Relaxed point defects in Al5Te3P3 (Cc)

Each is one defect in a periodic cell, named by the atoms that it adds and removes. Nearby atoms may have rearranged, and its site needn't be the most stable one. Unless it was free, the lattice is the bulk crystal's, which may come from another functional.

V in place of one Al atom (Al29P18Te18V, charge +2, atomic moments summing to 1.8 μB), loosely relaxed in r2SCAN:
66
Lattice="0 12.1127 0 -7.9601 6.0564 6.8652 12.1427 0 6.736" pbc="T T T"
V -0.083 3.109 0.115
Te 0.529 9.239 1.15
Te 0.625 0.886 1.223
P 0.534 5.095 1.312
Al 2.852 4.894 1.749
P 3.652 2.975 2.965
P -2.996 5.098 3.009
Te 3.738 7.06 3.012
P -3.029 9.03 3.008
P 3.716 11.152 2.962
Te -2.97 13.112 3.05
Al -0.644 5.201 3.367
Al 6.004 2.996 3.467
Al -0.683 9.064 3.521
Te 6.607 8.968 4.509
P 6.592 1.016 4.637
Te -0.097 2.911 4.563
Te 6.677 5.238 4.585
P -0.097 7.086 4.702
Te -0.008 11.278 4.663
Al 8.902 1.15 5.108
Al 2.499 2.865 5.055
Al -4.167 5.032 5.131
Al -4.185 8.912 5.088
Al 2.537 11.104 5.089
Al 2.222 7.216 5.166
Al -4.478 13.264 5.208
P 9.689 3.067 6.308
P 9.786 7.017 6.328
Te 3.116 5.056 6.425
P -3.61 7.003 6.416
P 3.032 9.129 6.37
Te 9.804 11.111 6.383
P 3.084 13.07 6.377
P -3.666 15.175 6.421
Te -3.586 11.105 6.468
Al 5.438 12.995 6.717
Al -1.258 6.925 6.769
Al 5.385 9.122 6.87
Al -1.32 15.153 6.938
Te 5.975 3.155 7.934
Te 6.061 6.926 8.028
Te -0.717 9.196 7.982
P -0.722 5.023 8.095
P 5.975 11.096 8.052
Te -0.636 12.94 8.1
Al 8.569 3.192 8.412
Al 8.607 7.066 8.449
Al -4.764 7.058 8.538
Al 1.881 9.235 8.459
Al 8.289 10.942 8.535
Al 1.919 13.116 8.501
Al -4.834 15.305 8.497
Al 1.597 4.89 8.576
Te 2.492 7.047 9.841
P 2.458 11.146 9.785
P 2.4 15.087 9.785
Al 4.811 11.219 10.126
Al -1.892 17.29 10.162
Al 4.752 15.113 10.296
Te 5.358 8.958 11.38
Te 5.422 5.17 11.511
P 5.351 13.122 11.456
Al 1.277 11.113 11.899
Al 1.241 14.979 11.869
Al 4.18 13.017 13.527

V in place of one Al atom (Al29P18Te18V, atomic moments summing to 1.8 μB), loosely relaxed in r2SCAN:
66
Lattice="0 12.1127 0 -7.9601 6.0564 6.8652 12.1427 0 6.736" pbc="T T T"
V -0.031 3.122 0.056
Te 0.539 9.209 1.168
Te 0.602 0.967 1.292
P 0.542 5.088 1.303
Al 2.857 4.89 1.754
P 3.714 11.156 2.948
P 3.668 2.966 2.958
P -2.989 5.111 2.99
Te 3.755 7.056 3.013
P -3.019 9.031 2.996
Te -2.956 13.105 3.051
Al -0.636 5.2 3.352
Al 6.026 2.989 3.473
Al -0.667 9.068 3.52
Te 6.603 8.966 4.53
P 6.593 0.992 4.63
Te -0.089 2.929 4.562
Te 6.656 5.103 4.73
P -0.09 7.08 4.693
Te -0.022 11.212 4.728
Al 2.503 2.863 5.041
Al 8.904 1.16 5.112
Al -4.192 5.025 5.102
Al -4.18 8.913 5.076
Al 2.508 11.094 5.064
Al 2.23 7.221 5.163
Al -4.476 13.274 5.2
P 9.721 3.051 6.324
P 9.777 6.995 6.312
Te 3.123 5.056 6.425
P -3.614 6.992 6.399
P 3.043 9.136 6.368
Te 9.806 11.103 6.376
P 3.078 13.06 6.358
P -3.65 15.184 6.41
Te -3.581 11.114 6.466
Al 5.433 13.004 6.706
Al -1.261 6.946 6.755
Al 5.402 9.125 6.88
Al -1.291 15.175 6.916
Te 5.969 3.136 7.954
Te -0.719 9.195 7.988
P 5.975 11.114 8.045
P -0.719 5.053 8.087
Te 6.035 7.013 8.133
Te -0.665 13.071 8.183
Al 8.57 3.195 8.4
Al 8.575 7.076 8.429
Al -4.798 7.063 8.519
Al 1.878 9.248 8.45
Al 8.29 10.943 8.53
Al 1.874 13.135 8.474
Al -4.822 15.301 8.487
Al 1.597 4.882 8.573
Te 2.481 7.045 9.832
P 2.442 11.166 9.768
P 2.418 15.083 9.785
Al 4.798 11.23 10.107
Al -1.891 17.273 10.154
Al 4.773 15.1 10.304
Te 5.383 8.965 11.3
Te 5.412 5.107 11.55
P 5.347 13.107 11.464
Al 1.237 11.074 11.889
Al 1.24 14.963 11.859
Al 4.173 13.005 13.53

V in place of one Al atom (Al29P18Te18V, charge -2, atomic moments summing to 2.7 μB), loosely relaxed in r2SCAN:
66
Lattice="0 12.1127 0 -7.9601 6.0564 6.8652 12.1427 0 6.736" pbc="T T T"
Al -0.014 3.141 0.133
P 0.539 5.118 1.247
Te 0.532 9.209 1.155
Te 0.61 0.979 1.334
V 2.916 4.841 1.766
P 3.708 11.169 2.946
P 3.748 2.885 3.013
P -3 5.105 2.982
Te 3.703 7.118 3.026
P -3.026 9.017 2.979
Te -2.951 13.131 3.033
Al -0.615 5.189 3.274
Al 6.038 2.918 3.508
Al -0.668 9.047 3.507
Te 6.59 8.962 4.52
Te -0.078 2.94 4.56
P 6.647 0.949 4.672
Te 6.677 5.08 4.701
P -0.105 7.057 4.675
Te -0.023 11.164 4.771
Al 2.542 2.848 5.016
Al 8.952 1.153 5.142
Al -4.195 5.016 5.104
Al 2.222 7.241 5.135
Al -4.186 8.932 5.075
Al 2.516 11.088 5.061
Al -4.473 13.237 5.211
P 9.757 3.079 6.319
P 9.751 7.018 6.289
Te 3.1 5.065 6.415
P -3.631 6.994 6.386
P 3.038 9.144 6.389
Te -3.544 11.103 6.359
Te 9.835 11.097 6.384
P 3.075 13.041 6.384
P -3.667 15.174 6.412
Al -1.279 6.946 6.73
Al 5.431 12.984 6.71
Al 5.393 9.124 6.879
Al -1.302 15.175 6.895
Te 5.965 3.139 7.923
Te -0.726 9.181 8.006
P -0.736 5.053 8.08
Te 6.031 7.009 8.129
P 5.982 11.105 8.057
Te -0.675 13.07 8.184
Al 8.576 3.198 8.386
Al 8.578 7.072 8.412
Al -4.801 7.099 8.532
Al 1.868 9.256 8.456
Al 8.304 10.946 8.537
Al 1.866 13.122 8.479
Al -4.823 15.301 8.517
Al 1.586 4.888 8.552
Te 2.491 7.044 9.837
P 2.452 11.164 9.779
P 2.411 15.09 9.771
Al 4.811 11.226 10.129
Al -1.906 17.276 10.151
Al 4.774 15.1 10.286
Te 5.341 8.971 11.352
Te 5.402 5.107 11.536
P 5.34 13.12 11.459
Al 1.22 14.977 11.843
Al 1.247 11.087 11.888
Al 4.146 12.994 13.529

V in place of one Al atom (Al29P18Te18V, charge -4, atomic moments summing to 2.8 μB), loosely relaxed in r2SCAN:
66
Lattice="0 12.1127 0 -7.9601 6.0564 6.8652 12.1427 0 6.736" pbc="T T T"
Al -0.018 3.118 0.155
Te 0.536 9.188 1.15
Te 0.608 0.949 1.345
P 0.479 5.088 1.257
V 2.85 4.931 1.719
P 3.711 2.975 2.938
P 3.712 11.174 2.937
P -3.019 5.105 2.996
Te 3.795 7.125 3.042
P -3.028 9.014 2.975
Te -3 13.124 3.06
Al -0.639 5.182 3.285
Al 5.995 2.936 3.478
Al -0.669 9.05 3.499
Te -0.096 2.94 4.573
Te 6.62 8.996 4.557
P 6.614 0.965 4.65
Te 6.682 5.075 4.701
P -0.099 7.061 4.656
Te -0.004 11.174 4.753
Al 2.542 2.843 4.963
Al 2.538 11.081 5.045
Al 8.911 1.149 5.144
Al -4.181 5.013 5.119
Al 2.236 7.257 5.089
Al -4.162 8.949 5.092
Al -4.487 13.193 5.287
P 9.748 3.06 6.32
P 9.738 7.013 6.296
Te 3.068 5.073 6.386
P -3.635 7.003 6.395
P 3.044 9.146 6.379
Te -3.462 11.088 6.394
Te 9.827 11.118 6.381
P 3.08 13.052 6.357
P -3.67 15.169 6.43
Al -1.278 6.935 6.713
Al 5.431 12.979 6.705
Al 5.39 9.122 6.898
Al -1.304 15.177 6.906
Te 5.97 3.139 7.913
Te -0.704 9.165 7.997
P -0.737 5.055 8.08
Te 6.02 7.006 8.146
P 5.979 11.107 8.062
Te -0.645 13.078 8.2
Al 8.583 3.197 8.385
Al 8.574 7.058 8.413
Al 1.581 4.87 8.546
Al -4.801 7.124 8.54
Al 1.895 9.252 8.451
Al 8.301 10.933 8.538
Al 1.904 13.125 8.466
Al -4.811 15.279 8.54
Te 2.46 7.04 9.842
P 2.453 11.165 9.782
P 2.421 15.096 9.759
Al 4.81 11.229 10.128
Al -1.906 17.284 10.142
Al 4.779 15.073 10.283
Te 5.359 8.988 11.389
Te 5.412 5.088 11.529
P 5.336 13.107 11.475
Al 1.262 14.987 11.847
Al 1.255 11.067 11.898
Al 4.133 12.969 13.536

V in place of one Al atom (Al29P18Te18V, charge -3, atomic moments summing to 2.9 μB), loosely relaxed in r2SCAN:
66
Lattice="0 12.1127 0 -7.9601 6.0564 6.8652 12.1427 0 6.736" pbc="T T T"
Al -0.014 3.119 0.148
Te 0.542 9.184 1.16
Te 0.601 0.946 1.335
P 0.497 5.086 1.252
V 2.865 4.892 1.732
P 3.71 11.17 2.937
P 3.712 2.945 2.972
P -3.018 5.107 2.99
Te 3.783 7.114 3.036
P -3.023 9.019 2.986
Te -2.977 13.129 3.039
Al -0.632 5.181 3.276
Al 5.998 2.93 3.501
Al -0.664 9.043 3.506
Te 6.612 8.981 4.534
Te -0.092 2.935 4.563
P 6.627 0.954 4.661
Te 6.681 5.077 4.702
P -0.1 7.05 4.666
Te -0.007 11.164 4.765
Al 2.535 2.838 4.985
Al 8.927 1.153 5.141
Al -4.199 5.029 5.114
Al 2.235 7.241 5.098
Al -4.171 8.971 5.1
Al 2.532 11.082 5.052
Al -4.477 13.219 5.245
P 9.751 3.067 6.316
P 9.749 7.013 6.294
Te 3.082 5.062 6.396
P -3.637 7.01 6.394
P 3.045 9.137 6.38
Te -3.479 11.122 6.389
Te 9.834 11.104 6.381
P 3.079 13.042 6.37
P -3.672 15.181 6.416
Al -1.28 6.944 6.722
Al 5.431 12.977 6.71
Al 5.394 9.125 6.883
Al -1.307 15.177 6.895
Te 5.967 3.134 7.921
Te -0.724 9.175 8.008
P -0.736 5.054 8.077
Te 6.029 7.006 8.127
P 5.986 11.103 8.062
Te -0.655 13.078 8.19
Al 8.579 3.201 8.383
Al 8.578 7.073 8.417
Al 1.873 9.254 8.448
Al 1.585 4.885 8.547
Al -4.815 7.123 8.543
Al 8.307 10.94 8.542
Al 1.887 13.125 8.473
Al -4.807 15.28 8.536
Te 2.477 7.044 9.835
P 2.453 11.163 9.776
P 2.418 15.094 9.766
Al 4.812 11.227 10.132
Al -1.91 17.278 10.145
Al 4.777 15.087 10.287
Te 5.358 8.984 11.378
Te 5.398 5.102 11.53
P 5.339 13.114 11.469
Al 1.244 14.982 11.849
Al 1.252 11.076 11.893
Al 4.142 12.97 13.537

V in place of one Al atom (Al29P18Te18V, charge -1, atomic moments summing to 2.4 μB), relaxed in r2SCAN:
66
Lattice="0 12.1127 0 -7.9601 6.0564 6.8652 12.1427 0 6.736" pbc="T T T"
Al -0.032 3.116 0.128
Te 0.541 9.195 1.17
Te 0.605 0.973 1.341
P 0.496 5.094 1.284
V 2.924 4.896 1.633
P 3.714 11.173 2.94
P 3.711 2.961 2.987
P -3.021 5.099 3.003
Te 3.714 7.08 3.036
P -3.028 9.005 2.973
Te -2.945 13.134 3.02
Al -0.652 5.186 3.317
Al 6.022 2.946 3.503
Al -0.673 9.049 3.513
Te 6.606 8.96 4.525
Te -0.093 2.931 4.559
P 6.628 0.961 4.656
Te 6.664 5.097 4.71
P -0.108 7.059 4.684
Te 0.005 11.166 4.755
Al 2.522 2.852 5.011
Al 8.937 1.151 5.129
Al -4.21 5.024 5.123
Al -4.192 8.915 5.059
Al 2.531 11.092 5.065
Al 2.216 7.239 5.154
Al -4.457 13.244 5.193
P 9.756 3.072 6.312
P 9.762 7.007 6.293
Te -3.432 11.094 6.316
Te 3.102 5.057 6.417
P -3.631 7.002 6.4
P 3.038 9.139 6.391
Te 9.836 11.104 6.386
P 3.077 13.059 6.372
P -3.665 15.169 6.414
Al -1.277 6.943 6.742
Al 5.432 12.99 6.708
Al 5.398 9.123 6.878
Al -1.3 15.171 6.904
Te 5.969 3.135 7.94
Te -0.733 9.18 8.012
P -0.727 5.048 8.081
Te 6.033 7.007 8.13
P 5.984 11.108 8.051
Te -0.67 13.066 8.186
Al 8.576 3.204 8.381
Al 8.575 7.056 8.413
Al -4.811 7.109 8.543
Al 1.868 9.253 8.46
Al 8.302 10.94 8.533
Al 1.872 13.123 8.478
Al -4.817 15.294 8.518
Al 1.592 4.889 8.564
Te 2.498 7.048 9.843
P 2.449 11.161 9.782
P 2.414 15.086 9.775
Al 4.808 11.229 10.119
Al -1.896 17.268 10.151
Al 4.773 15.092 10.297
Te 5.338 8.982 11.359
Te 5.392 5.1 11.549
P 5.352 13.108 11.469
Al 1.236 11.084 11.888
Al 1.236 14.979 11.85
Al 4.153 12.995 13.535

V in place of one Al atom (Al29P18Te18V, charge +1, atomic moments summing to 1.2 μB), loosely relaxed in r2SCAN:
66
Lattice="0 12.1127 0 -7.9601 6.0564 6.8652 12.1427 0 6.736" pbc="T T T"
V -0.057 3.122 0.082
Te 0.525 9.235 1.155
Te 0.61 0.958 1.273
P 0.537 5.096 1.313
Al 2.854 4.9 1.753
P 3.657 2.973 2.956
P -2.992 5.106 3.001
Te 3.754 7.068 3.018
P -3.015 9.041 3.002
P 3.72 11.154 2.956
Te -2.96 13.113 3.056
Al -0.639 5.205 3.364
Al 6.01 2.998 3.469
Al -0.668 9.07 3.525
Te 6.601 8.962 4.514
P 6.594 1.011 4.632
Te -0.096 2.918 4.561
Te 6.673 5.18 4.651
P -0.092 7.086 4.706
Te -0.022 11.249 4.721
Al 2.501 2.869 5.045
Al 8.905 1.156 5.112
Al -4.181 5.037 5.118
Al -4.18 8.92 5.078
Al 2.524 11.107 5.078
Al 2.229 7.222 5.168
Al -4.476 13.273 5.208
P 9.702 3.057 6.317
P 9.78 7.016 6.326
Te 3.125 5.058 6.43
P -3.613 7.008 6.41
P 3.04 9.139 6.369
Te 9.813 11.109 6.385
P 3.083 13.074 6.371
P -3.656 15.187 6.416
Te -3.576 11.113 6.471
Al 5.438 13.009 6.709
Al -1.261 6.941 6.768
Al 5.395 9.131 6.877
Al -1.303 15.171 6.928
Te 5.973 3.159 7.934
Te -0.72 9.209 7.985
P -0.716 5.042 8.095
Te 6.041 6.987 8.11
P 5.97 11.116 8.05
Te -0.65 12.993 8.126
Al 8.571 3.197 8.406
Al 8.592 7.077 8.446
Al -4.792 7.059 8.527
Al 1.88 9.245 8.455
Al 8.289 10.95 8.533
Al 1.902 13.127 8.492
Al -4.832 15.307 8.489
Al 1.602 4.898 8.582
Te 2.503 7.055 9.845
P 2.454 11.156 9.781
P 2.411 15.091 9.787
Al 4.809 11.226 10.126
Al -1.889 17.285 10.162
Al 4.767 15.115 10.297
Te 5.371 8.963 11.353
Te 5.413 5.132 11.545
P 5.349 13.122 11.462
Al 1.264 11.1 11.901
Al 1.239 14.978 11.866
Al 4.176 13.013 13.533
